Relaxed surfaces of Fe13Ge2 (C2/m)

Miller indices refer to the conventional cell with roughly a = 18.4 Å, b = 4.1 Å, c = 4.8 Å, beta = 92.7°. A slab's termination, or an adsorbate's site, needn't be the most stable one. Unless it was free, the lattice is the bulk crystal's, which may come from another functional.

A (510) slab (52 Fe and 8 Ge atoms, net moment 140.7 μB), relaxed in r2SCAN with the first 20 atoms held:
60
Lattice="4.7562 0 0 -0.4038 13.7429 0 0 0 24.2069" pbc="T T F"
Fe 0.44 1.337 10.701
Fe 1.348 4.104 10.721
Fe 3.055 9.624 10.746
Fe 2.216 6.881 10.753
Ge 3.917 12.383 10.758
Fe 2.579 2.185 11.639
Fe 4.352 7.691 11.649
Fe 0.488 10.422 11.629
Fe 3.46 4.96 11.668
Fe 1.369 13.197 11.658
Ge 0.031 2.998 12.539
Fe 1.732 8.5 12.544
Fe 3.913 0.302 12.596
Fe 0.894 5.758 12.551
Fe 2.601 11.278 12.576
Fe 0.036 12.054 13.435
Fe 1.348 1.078 13.455
Fe 2.216 3.855 13.487
Fe 3.055 6.598 13.481
Ge 3.917 9.357 13.493
Ge 0.032 9.061 7.145
Fe 1.992 0.778 7.179
Fe 2.978 3.683 7.208
Fe 3.859 6.348 7.198
Fe 0.829 11.788 7.214
Ge 4.33 1.617 7.84
Fe 0.47 4.363 7.945
Fe 2.289 9.865 7.946
Fe 1.38 7.139 7.951
Fe 3.023 12.665 8.015
Fe 1.759 2.471 8.91
Fe 2.587 5.236 8.915
Fe 3.467 7.975 8.935
Fe 4.343 10.71 8.931
Fe 0.45 13.452 8.9
Fe 3.016 0.572 9.821
Fe 3.924 3.309 9.826
Ge 0.042 6.036 9.834
Fe 0.913 8.768 9.806
Fe 1.74 11.522 9.796
Fe 3.462 1.927 14.411
Fe 4.348 4.692 14.403
Fe 0.476 7.391 14.387
Fe 1.356 10.165 14.406
Fe 2.183 12.907 14.391
Fe 0.9 2.718 15.271
Fe 1.761 5.482 15.283
Fe 2.629 8.238 15.305
Fe 3.506 11.017 15.318
Ge -0.309 13.712 15.281
Fe 2.326 0.821 16.235
Fe 3.041 3.576 16.246
Fe 0.06 9.044 16.213
Fe 0.929 11.743 16.265
Ge 3.898 6.373 16.411
Fe 0.533 4.317 16.975
Fe 1.479 7.156 17.022
Fe 2.282 9.849 17.027
Fe 4.449 1.73 17.063
Fe 3.082 12.537 17.065

A (201) slab (78 Fe and 12 Ge atoms, net moment 208.3 μB), relaxed in r2SCAN:
90
Lattice="4.0785 0 0 0 21.1214 0 0 0 26.5895" pbc="T T F"
Fe 0 14.032 7.249
Fe 2.039 3.49 7.261
Fe 0 21.067 7.272
Fe 2.039 15.312 7.836
Fe 0 4.747 7.886
Fe 2.039 1.16 8.007
Ge 2.039 8.135 8.015
Fe 0 11.692 7.964
Ge 0 18.637 7.954
Fe 0 2.34 8.672
Fe 0 9.337 8.681
Fe 2.039 12.935 8.67
Fe 0 16.33 8.749
Fe 2.039 19.988 8.665
Fe 2.039 5.791 8.776
Fe 2.039 10.527 9.38
Fe 2.039 17.633 9.419
Fe 0 7.072 9.484
Fe 2.039 3.495 9.586
Fe 0 14.028 9.562
Fe 0 21.108 9.584
Fe 2.039 1.147 10.434
Ge 0 4.73 10.45
Fe 0 11.681 10.354
Ge 2.039 15.278 10.405
Fe 0 18.755 10.43
Fe 2.039 8.199 10.463
Fe 0 2.329 11.214
Fe 0 9.325 11.161
Fe 2.039 12.866 11.172
Fe 0 16.44 11.208
Fe 2.039 19.881 11.191
Fe 2.039 5.89 11.259
Fe 0 7.003 12.03
Ge 2.039 10.485 12.023
Fe 0 14.061 12.036
Fe 2.039 17.554 11.985
Fe 2.039 3.519 12.076
Ge 0 21.063 12.093
Fe 2.039 1.183 12.907
Fe 2.039 8.142 12.937
Fe 0 11.729 12.85
Fe 2.039 15.216 12.913
Fe 0 18.7 12.916
Fe 0 4.672 12.956
Fe 2.039 12.861 13.634
Fe 0 2.317 13.676
Fe 2.039 5.803 13.739
Fe 0 9.39 13.653
Fe 0 16.35 13.683
Fe 2.039 19.954 13.673
Fe 0 14.014 14.514
Ge 2.039 17.591 14.496
Fe 2.039 3.471 14.554
Ge 0 7.048 14.566
Fe 2.039 10.529 14.56
Fe 0 21.1 14.604
Fe 0 11.642 15.331
Fe 2.039 1.093 15.382
Fe 0 4.666 15.417
Fe 2.039 8.207 15.428
Fe 2.039 15.204 15.376
Fe 0 18.772 15.398
Fe 0 9.333 16.127
Ge 2.039 12.802 16.14
Ge 0 2.255 16.184
Fe 2.039 5.851 16.235
Fe 0 16.385 16.156
Fe 2.039 19.899 16.159
Fe 2.039 3.505 17.027
Fe 0 14.038 17.004
Fe 2.039 17.546 17.006
Fe 2.039 10.46 17.106
Fe 0 7.006 17.21
Fe 0 21.021 17.17
Fe 2.039 1.203 17.841
Fe 0 11.742 17.814
Fe 0 4.597 17.919
Fe 2.039 8.195 17.908
Fe 2.039 15.193 17.917
Fe 0 18.666 17.924
Fe 2.039 5.841 18.625
Ge 0 9.398 18.575
Fe 0 16.372 18.583
Ge 2.039 20.017 18.636
Fe 2.039 12.785 18.704
Fe 0 2.221 18.754
Fe 2.039 3.501 19.341
Fe 0 14.042 19.329
Fe 2.039 17.587 19.318

A (31-1) slab (52 Fe and 8 Ge atoms, net moment 140.2 μB), relaxed in r2SCAN with the first 23 atoms held:
60
Lattice="6.2655 0 0 1.9766 10.2029 0 0 0 25.1275" pbc="T T F"
Fe 3.286 5.038 10.581
Fe 4.276 0.358 10.772
Fe 7.289 5.905 10.995
Fe 2.005 1.226 11.177
Ge 4.962 6.75 11.358
Ge 5.935 2.123 11.508
Fe 2.627 7.648 11.689
Fe 3.608 2.969 11.871
Fe 6.621 8.515 12.094
Fe 1.346 3.836 12.285
Fe 4.289 9.335 12.465
Fe 5.272 4.627 12.662
Fe 0 0 12.831
Fe 2.97 5.576 13
Fe 3.953 0.868 13.197
Fe 6.896 6.367 13.377
Fe 1.621 1.688 13.568
Fe 4.634 7.234 13.791
Fe 5.615 2.555 13.974
Ge 2.307 8.08 14.154
Ge 3.28 3.453 14.304
Fe 6.237 8.977 14.485
Fe 0.953 4.298 14.667
Fe 4.311 2.057 7.232
Fe 7.246 7.607 7.44
Fe 1.953 2.956 7.512
Fe 4.929 8.411 7.7
Fe 5.832 3.794 7.838
Fe 2.559 9.347 7.998
Fe 3.655 4.603 8.192
Fe 6.616 10.043 8.41
Ge 1.354 5.37 8.507
Ge 2.366 0.761 8.636
Fe 6.29 1.62 8.948
Fe 5.332 6.309 8.856
Fe 3.007 7.17 9.161
Fe 3.994 2.501 9.503
Fe 6.937 8.017 9.718
Fe 1.646 3.291 9.876
Fe 4.601 8.863 10.033
Fe 5.619 4.245 10.211
Fe 2.315 9.75 10.403
Fe 3.96 9.832 14.87
Fe 4.954 5.165 15.082
Fe 5.93 0.47 15.239
Fe 2.617 5.972 15.423
Fe 3.607 1.307 15.609
Fe 6.55 6.897 15.891
Fe 1.259 2.208 16.09
Fe 4.193 7.719 16.232
Fe 5.175 3.035 16.408
Fe 1.931 8.63 16.589
Fe 2.935 3.975 16.759
Ge 5.911 9.301 17.042
Fe 1.657 0.015 17.211
Ge 6.881 4.635 17.165
Fe 4.609 5.623 17.42
Fe 5.651 0.885 17.573
Fe 2.303 6.453 17.686
Fe 3.298 1.787 17.847

A (11-1) slab (52 Fe and 8 Ge atoms, net moment 138.7 μB), relaxed in r2SCAN with the first 21 atoms held:
60
Lattice="6.2655 0 0 -1.634 9.3035 0 0 0 26.3821" pbc="T T F"
Fe 5.232 1.816 11.347
Fe -0.028 8.065 11.345
Fe 2.617 4.892 11.366
Fe 2.96 2.521 11.994
Fe 0.315 5.695 11.973
Fe 3.966 8.771 11.993
Fe 3.268 0.137 12.593
Ge 0.625 3.278 12.579
Fe 4.241 6.336 12.571
Fe 0.956 0.855 13.203
Fe 4.564 3.975 13.179
Fe 1.979 7.039 13.226
Fe 4.909 1.573 13.813
Fe 2.302 4.678 13.835
Ge -0.348 7.736 13.827
Fe 2.577 2.243 14.413
Fe -0.038 5.319 14.432
Fe 3.582 8.493 14.412
Fe 3.926 6.123 15.04
Fe 0.305 2.949 15.06
Fe 1.311 9.199 15.059
Fe 0.01 0.02 7.282
Fe 0.959 6.208 7.27
Ge 4.821 6.805 7.617
Fe 3.926 0.751 7.736
Fe 1.302 3.796 7.77
Fe 5.311 4.487 8.337
Fe 2.666 7.714 8.271
Fe 1.608 1.377 8.415
Fe 0.333 8.33 8.831
Fe 5.653 2.086 8.884
Fe 2.937 5.344 8.866
Ge 3.349 2.916 9.32
Fe 0.625 5.913 9.539
Fe 4.278 9.023 9.571
Fe 3.589 0.456 10.123
Fe 0.994 3.532 10.111
Fe 4.629 6.62 10.16
Fe 1.294 1.137 10.776
Fe 4.948 4.244 10.751
Ge 2.305 7.322 10.767
Ge 4.245 3.689 15.632
Fe 0.615 0.579 15.663
Fe 1.603 6.767 15.652
Fe 1.929 4.388 16.22
Fe 4.566 1.252 16.285
Fe -0.725 7.491 16.289
Fe -0.335 5.109 16.847
Fe 2.239 1.986 16.96
Ge 3.22 8.112 17.124
Fe 0.882 8.881 17.43
Fe -0.107 2.716 17.503
Fe 3.618 5.673 17.507
Fe 0.343 0.409 18.084
Fe 1.251 6.514 18.074
Fe 3.914 3.358 18.155
Fe 4.201 0.949 18.582
Fe -1.009 7.221 18.612
Ge 1.675 4.085 18.669
Fe -0.622 4.851 19.136
